Relaxed structures from a DFT study of SiMe3F adsorbed on Ir(111), with a quarter layer of O in fcc hollows (2×2)

They can include metastable forms and reference structures, such as a clean host or a free molecule. Learned potentials proposed many of the starting structures, and made any amorphous part.

A slab (C3FH9Ir64O4Si), relaxed in r2SCAN+rVV10 with the first 32 atoms held:
82
Lattice="10.8437 0 0 -5.4218 9.3909 0 0 0 29" pbc="T T F"
Ir 0 1.565 5
Ir 2.711 1.565 5
Ir 5.422 1.565 5
Ir 8.133 1.565 5
Ir -1.355 3.913 5
Ir 1.355 3.913 5
Ir 4.066 3.913 5
Ir 6.777 3.913 5
Ir -2.711 6.261 5
Ir 0 6.261 5
Ir 2.711 6.261 5
Ir 5.422 6.261 5
Ir -4.066 8.608 5
Ir -1.355 8.608 5
Ir 1.355 8.608 5
Ir 4.066 8.608 5
Ir 1.355 0.783 7.213
Ir 4.066 0.783 7.213
Ir 6.777 0.783 7.213
Ir 9.488 0.783 7.213
Ir 0 3.13 7.213
Ir 2.711 3.13 7.213
Ir 5.422 3.13 7.213
Ir 8.133 3.13 7.213
Ir -1.355 5.478 7.213
Ir 1.355 5.478 7.213
Ir 4.066 5.478 7.213
Ir 6.777 5.478 7.213
Ir -2.711 7.826 7.213
Ir 0 7.826 7.213
Ir 2.711 7.826 7.213
Ir 5.422 7.826 7.213
Ir 1.36 2.345 9.401
Ir 6.781 2.346 9.397
Ir -1.35 2.351 9.38
Ir 4.07 2.35 9.381
Ir -2.703 4.691 9.38
Ir 0 4.689 9.38
Ir 2.719 4.69 9.378
Ir 5.423 4.692 9.383
Ir -4.062 7.044 9.383
Ir -1.352 7.041 9.397
Ir 1.359 7.045 9.393
Ir 4.07 7.041 9.398
Ir -5.413 9.386 9.377
Ir -2.711 9.387 9.381
Ir 0.008 9.386 9.386
Ir 2.709 9.386 9.394
Ir 0.059 1.598 11.633
Ir 2.654 1.599 11.636
Ir 5.478 1.608 11.626
Ir 8.074 1.608 11.623
Ir 1.357 3.848 11.635
Ir 6.778 3.849 11.633
Ir -1.353 3.911 11.561
Ir 4.068 3.912 11.56
Ir -2.655 6.292 11.633
Ir -0.068 6.29 11.627
Ir 2.776 6.287 11.629
Ir 5.364 6.294 11.637
Ir -1.365 8.538 11.627
Ir 4.075 8.538 11.626
Ir -4.065 8.608 11.56
Ir 1.357 8.608 11.576
O 4.077 0.777 12.837
O 9.483 0.781 12.835
O 1.354 5.489 12.833
O 6.778 5.477 12.84
F 1.227 8.528 13.928
H 7.929 1.9 14.665
H 4.14 8.725 14.923
H 6.192 1.888 15.001
C 7.162 1.515 15.341
Si 1.748 9.055 15.402
H 3.385 7.225 15.482
C 3.423 8.306 15.633
H 7.352 1.93 16.334
H -0.515 8.774 16.323
H 0.43 7.292 16.509
C 0.475 8.382 16.567
H 3.801 8.49 16.642
H 0.699 8.655 17.601

A slab (C3FH9Ir64O4Si), relaxed in r2SCAN+rVV10 with the first 32 atoms held:
82
Lattice="10.8437 0 0 -5.4218 9.3909 0 0 0 29" pbc="T T F"
Ir 0 1.565 5
Ir 2.711 1.565 5
Ir 5.422 1.565 5
Ir 8.133 1.565 5
Ir -1.355 3.913 5
Ir 1.355 3.913 5
Ir 4.066 3.913 5
Ir 6.777 3.913 5
Ir -2.711 6.261 5
Ir 0 6.261 5
Ir 2.711 6.261 5
Ir 5.422 6.261 5
Ir -4.066 8.608 5
Ir -1.355 8.608 5
Ir 1.355 8.608 5
Ir 4.066 8.608 5
Ir 1.355 0.783 7.213
Ir 4.066 0.783 7.213
Ir 6.777 0.783 7.213
Ir 9.488 0.783 7.213
Ir 0 3.13 7.213
Ir 2.711 3.13 7.213
Ir 5.422 3.13 7.213
Ir 8.133 3.13 7.213
Ir -1.355 5.478 7.213
Ir 1.355 5.478 7.213
Ir 4.066 5.478 7.213
Ir 6.777 5.478 7.213
Ir -2.711 7.826 7.213
Ir 0 7.826 7.213
Ir 2.711 7.826 7.213
Ir 5.422 7.826 7.213
Ir 1.36 2.345 9.4
Ir 4.071 2.349 9.382
Ir 6.781 2.344 9.396
Ir -1.351 2.351 9.38
Ir -2.703 4.691 9.38
Ir -0.001 4.69 9.38
Ir 2.72 4.691 9.377
Ir 5.423 4.692 9.382
Ir -4.062 7.044 9.382
Ir -1.35 7.042 9.396
Ir 1.359 7.045 9.393
Ir 4.068 7.042 9.396
Ir -5.414 9.386 9.377
Ir -2.71 9.387 9.381
Ir 0.01 9.385 9.391
Ir 2.709 9.385 9.397
Ir 0.059 1.598 11.633
Ir 2.651 1.6 11.634
Ir 5.479 1.611 11.625
Ir 8.076 1.61 11.624
Ir 1.357 3.845 11.632
Ir -1.352 3.912 11.56
Ir 4.067 3.912 11.559
Ir 6.778 3.85 11.632
Ir -2.659 6.291 11.633
Ir -0.072 6.285 11.621
Ir 2.781 6.282 11.619
Ir 5.368 6.293 11.635
Ir -1.368 8.536 11.627
Ir 4.079 8.539 11.626
Ir -4.065 8.608 11.559
Ir 1.357 8.611 11.611
O 4.07 0.78 12.831
O 9.485 0.781 12.833
O 1.355 5.482 12.831
O 6.777 5.477 12.84
H 1.342 7.986 13.483
C 1.36 8.718 14.343
H 2.245 9.352 14.312
H 0.448 9.312 14.367
H 3.031 5.87 14.798
H -0.139 5.809 14.919
H 3.89 7.183 15.612
C 3.025 6.519 15.677
C -0.083 6.443 15.807
H -0.981 7.064 15.838
Si 1.447 7.483 15.768
H 3.148 5.889 16.56
H -0.092 5.794 16.685
F 1.482 8.386 17.095

A slab (C3FH9Ir64O4Si), relaxed in r2SCAN+rVV10 with the first 32 atoms held:
82
Lattice="10.8437 0 0 -5.4218 9.3909 0 0 0 29" pbc="T T F"
Ir 0 1.565 5
Ir 2.711 1.565 5
Ir 5.422 1.565 5
Ir 8.133 1.565 5
Ir -1.355 3.913 5
Ir 1.355 3.913 5
Ir 4.066 3.913 5
Ir 6.777 3.913 5
Ir -2.711 6.261 5
Ir 0 6.261 5
Ir 2.711 6.261 5
Ir 5.422 6.261 5
Ir -4.066 8.608 5
Ir -1.355 8.608 5
Ir 1.355 8.608 5
Ir 4.066 8.608 5
Ir 1.355 0.783 7.213
Ir 4.066 0.783 7.213
Ir 6.777 0.783 7.213
Ir 9.488 0.783 7.213
Ir 0 3.13 7.213
Ir 2.711 3.13 7.213
Ir 5.422 3.13 7.213
Ir 8.133 3.13 7.213
Ir -1.355 5.478 7.213
Ir 1.355 5.478 7.213
Ir 4.066 5.478 7.213
Ir 6.777 5.478 7.213
Ir -2.711 7.826 7.213
Ir 0 7.826 7.213
Ir 2.711 7.826 7.213
Ir 5.422 7.826 7.213
Ir 1.36 2.345 9.401
Ir 6.781 2.346 9.397
Ir -1.35 2.352 9.38
Ir 4.07 2.35 9.38
Ir -2.703 4.691 9.38
Ir 0 4.69 9.38
Ir 2.719 4.69 9.377
Ir 5.424 4.691 9.383
Ir -4.062 7.044 9.383
Ir -1.351 7.042 9.398
Ir 1.359 7.045 9.392
Ir 4.07 7.041 9.398
Ir -5.413 9.387 9.377
Ir -2.711 9.387 9.38
Ir 0.01 9.385 9.389
Ir 2.711 9.387 9.392
Ir 0.054 1.596 11.635
Ir 2.65 1.6 11.634
Ir 5.478 1.608 11.622
Ir 8.075 1.608 11.627
Ir 1.356 3.848 11.635
Ir 6.778 3.85 11.633
Ir -1.353 3.912 11.561
Ir 4.068 3.911 11.559
Ir -2.655 6.292 11.634
Ir -0.066 6.291 11.631
Ir 2.776 6.286 11.626
Ir 5.364 6.294 11.636
Ir -1.364 8.538 11.627
Ir 4.077 8.54 11.626
Ir -4.064 8.609 11.56
Ir 1.357 8.609 11.576
O 4.07 0.781 12.835
O 9.477 0.778 12.838
O 1.355 5.488 12.834
O 6.777 5.478 12.839
F 1.477 8.518 13.924
H 5.657 1.903 14.683
H 7.4 1.875 14.98
H -1.411 8.724 14.95
C 6.434 1.51 15.342
Si 0.987 9.052 15.405
H -0.665 7.237 15.551
C -0.693 8.323 15.669
H 6.27 1.927 16.34
H 3.255 8.763 16.312
H 2.315 7.275 16.469
C 2.268 8.363 16.552
H -1.062 8.544 16.674
H 2.044 8.614 17.592

A slab (C3FH9Ir64O4Si), relaxed in r2SCAN+rVV10 with the first 32 atoms held:
82
Lattice="10.8437 0 0 -5.4218 9.3909 0 0 0 29" pbc="T T F"
Ir 0 1.565 5
Ir 2.711 1.565 5
Ir 5.422 1.565 5
Ir 8.133 1.565 5
Ir -1.355 3.913 5
Ir 1.355 3.913 5
Ir 4.066 3.913 5
Ir 6.777 3.913 5
Ir -2.711 6.261 5
Ir 0 6.261 5
Ir 2.711 6.261 5
Ir 5.422 6.261 5
Ir -4.066 8.608 5
Ir -1.355 8.608 5
Ir 1.355 8.608 5
Ir 4.066 8.608 5
Ir 1.355 0.783 7.213
Ir 4.066 0.783 7.213
Ir 6.777 0.783 7.213
Ir 9.488 0.783 7.213
Ir 0 3.13 7.213
Ir 2.711 3.13 7.213
Ir 5.422 3.13 7.213
Ir 8.133 3.13 7.213
Ir -1.355 5.478 7.213
Ir 1.355 5.478 7.213
Ir 4.066 5.478 7.213
Ir 6.777 5.478 7.213
Ir -2.711 7.826 7.213
Ir 0 7.826 7.213
Ir 2.711 7.826 7.213
Ir 5.422 7.826 7.213
Ir -1.351 2.35 9.382
Ir 1.36 2.344 9.396
Ir 6.782 2.345 9.4
Ir 4.071 2.351 9.38
Ir -2.702 4.691 9.377
Ir 0.002 4.692 9.382
Ir 2.718 4.691 9.38
Ir 5.421 4.69 9.379
Ir -4.063 7.045 9.393
Ir -1.354 7.042 9.397
Ir 1.359 7.044 9.382
Ir 4.072 7.042 9.396
Ir -5.412 9.385 9.391
Ir -2.713 9.385 9.397
Ir 0.008 9.386 9.377
Ir 2.711 9.387 9.381
Ir 0.056 1.611 11.624
Ir 2.654 1.61 11.625
Ir 5.48 1.598 11.633
Ir 8.073 1.6 11.634
Ir 6.779 3.845 11.632
Ir -1.355 3.912 11.559
Ir 1.357 3.851 11.632
Ir 4.07 3.912 11.56
Ir -2.641 6.282 11.62
Ir -0.054 6.293 11.636
Ir 2.764 6.291 11.633
Ir 5.351 6.285 11.619
Ir -1.342 8.539 11.626
Ir 4.054 8.536 11.627
Ir -4.064 8.611 11.611
Ir 1.358 8.608 11.559
O 4.063 0.781 12.833
O 9.491 0.78 12.831
O 1.356 5.477 12.84
O 6.776 5.482 12.832
H -4.064 7.988 13.483
C -4.07 8.723 14.341
H -4.934 9.384 14.3
H -3.14 9.289 14.374
H 5.04 5.898 14.766
H -2.637 5.8 14.954
H 4.181 7.245 15.523
C 5.029 6.564 15.633
C -2.715 6.423 15.848
Si -4.22 7.494 15.766
H -1.806 7.025 15.922
H 4.858 5.954 16.523
H -2.751 5.761 16.717
F -4.273 8.401 17.089

A slab (C3FH9Ir64O4Si), relaxed in rev-vdW-DF2 with the first 32 atoms held:
82
Lattice="10.9141 0 0 -5.4571 9.4519 0 0 0 29.1885" pbc="T T F"
Ir 0 1.575 5.033
Ir 2.729 1.575 5.033
Ir 5.457 1.575 5.033
Ir 8.186 1.575 5.033
Ir -1.364 3.938 5.033
Ir 1.364 3.938 5.033
Ir 4.092 3.938 5.033
Ir 6.821 3.938 5.033
Ir -2.729 6.302 5.033
Ir 0 6.302 5.033
Ir 2.729 6.302 5.033
Ir 5.457 6.302 5.033
Ir -4.092 8.664 5.033
Ir -1.364 8.664 5.033
Ir 1.364 8.664 5.033
Ir 4.092 8.664 5.033
Ir 1.364 0.788 7.26
Ir 4.092 0.788 7.26
Ir 6.821 0.788 7.26
Ir 9.55 0.788 7.26
Ir 0 3.15 7.26
Ir 2.729 3.15 7.26
Ir 5.457 3.15 7.26
Ir 8.186 3.15 7.26
Ir -1.364 5.514 7.26
Ir 1.364 5.514 7.26
Ir 4.092 5.514 7.26
Ir 6.821 5.514 7.26
Ir -2.729 7.877 7.26
Ir 0 7.877 7.26
Ir 2.729 7.877 7.26
Ir 5.457 7.877 7.26
Ir -1.36 2.365 9.442
Ir 4.096 2.365 9.444
Ir -2.723 4.723 9.442
Ir 0 4.721 9.442
Ir 2.735 4.722 9.44
Ir 5.459 4.723 9.445
Ir -4.09 7.089 9.445
Ir -5.45 9.448 9.439
Ir -2.729 9.449 9.443
Ir 0.007 9.447 9.447
Ir 1.368 2.361 9.468
Ir 6.824 2.361 9.464
Ir -1.361 7.087 9.464
Ir 1.367 7.091 9.452
Ir 4.096 7.087 9.465
Ir 2.727 9.447 9.453
Ir -1.362 3.937 11.636
Ir 4.094 3.937 11.635
Ir -4.092 8.664 11.635
Ir 1.367 8.665 11.648
Ir 0.053 1.606 11.706
Ir 2.676 1.607 11.71
Ir 5.508 1.614 11.7
Ir 8.132 1.614 11.698
Ir 1.365 3.879 11.707
Ir 6.821 3.879 11.706
Ir -2.677 6.331 11.706
Ir -0.061 6.329 11.701
Ir 2.787 6.326 11.701
Ir 5.403 6.333 11.71
Ir -1.372 8.6 11.7
Ir 4.1 8.601 11.697
O 4.102 0.783 12.929
O 9.546 0.786 12.931
O 1.364 5.523 12.928
O 6.822 5.513 12.932
F 1.22 8.558 14.101
H 7.961 1.842 14.878
H 4.183 8.735 15.032
H 6.238 1.826 15.333
C 7.234 1.437 15.598
H 3.457 7.199 15.577
Si 1.786 9.028 15.591
C 3.485 8.285 15.755
H 7.494 1.822 16.596
H -0.456 8.687 16.587
H 0.518 7.2 16.683
C 0.553 8.295 16.781
H 3.888 8.453 16.766
H 0.817 8.535 17.822

A slab (C3FH9Ir64O4Si), relaxed in vdW-DF2 with the first 32 atoms held:
82
Lattice="11.2731 0 0 -5.6365 9.7628 0 0 0 30.1484" pbc="T T F"
Ir 0 1.627 5.198
Ir 2.818 1.627 5.198
Ir 5.637 1.627 5.198
Ir 8.455 1.627 5.198
Ir -1.409 4.068 5.198
Ir 1.409 4.068 5.198
Ir 4.227 4.068 5.198
Ir 7.045 4.068 5.198
Ir -2.818 6.509 5.198
Ir 0 6.509 5.198
Ir 2.818 6.509 5.198
Ir 5.637 6.509 5.198
Ir -4.227 8.949 5.198
Ir -1.409 8.949 5.198
Ir 1.409 8.949 5.198
Ir 4.227 8.949 5.198
Ir 1.409 0.814 7.499
Ir 4.227 0.814 7.499
Ir 7.045 0.814 7.499
Ir 9.864 0.814 7.499
Ir 0 3.254 7.499
Ir 2.818 3.254 7.499
Ir 5.637 3.254 7.499
Ir 8.455 3.254 7.499
Ir -1.409 5.695 7.499
Ir 1.409 5.695 7.499
Ir 4.227 5.695 7.499
Ir 7.045 5.695 7.499
Ir -2.818 8.136 7.499
Ir 0 8.136 7.499
Ir 2.818 8.136 7.499
Ir 5.637 8.136 7.499
Ir -1.406 2.442 9.744
Ir 4.229 2.442 9.745
Ir -2.811 4.877 9.741
Ir 0 4.878 9.744
Ir 2.826 4.876 9.739
Ir 5.637 4.879 9.745
Ir -4.225 7.322 9.745
Ir -5.628 9.758 9.739
Ir -2.818 9.761 9.745
Ir 0.008 9.758 9.745
Ir 1.409 2.441 9.772
Ir 7.046 2.441 9.768
Ir -1.409 7.322 9.768
Ir 1.411 7.324 9.751
Ir 4.228 7.322 9.767
Ir 2.817 9.76 9.752
Ir -1.406 4.066 12.006
Ir 4.229 4.066 12.005
Ir -4.225 8.949 12.005
Ir 1.413 8.948 12.011
Ir 0.092 1.681 12.114
Ir 2.716 1.687 12.115
Ir 5.731 1.69 12.108
Ir 8.356 1.693 12.104
Ir 1.408 3.962 12.114
Ir 7.046 3.967 12.113
Ir -2.73 6.559 12.112
Ir -0.107 6.563 12.109
Ir 2.917 6.558 12.106
Ir 5.541 6.564 12.114
Ir -1.416 8.837 12.107
Ir 4.235 8.84 12.102
O 4.232 0.812 13.239
O 9.856 0.811 13.25
O 1.408 5.706 13.245
O 7.043 5.696 13.259
F 1.243 8.914 14.677
H 4.279 8.513 15.357
H 8.691 1.559 15.494
H 3.355 7.09 15.861
H 7.054 1.818 16.12
C 3.575 8.134 16.103
Si 2.006 9.163 16.139
C 7.975 1.243 16.256
H 4.076 8.155 17.075
H 8.389 1.501 17.235
H 0.544 7.504 17.277
C 0.778 8.561 17.426
H -0.156 9.126 17.367
H 1.179 8.678 18.437
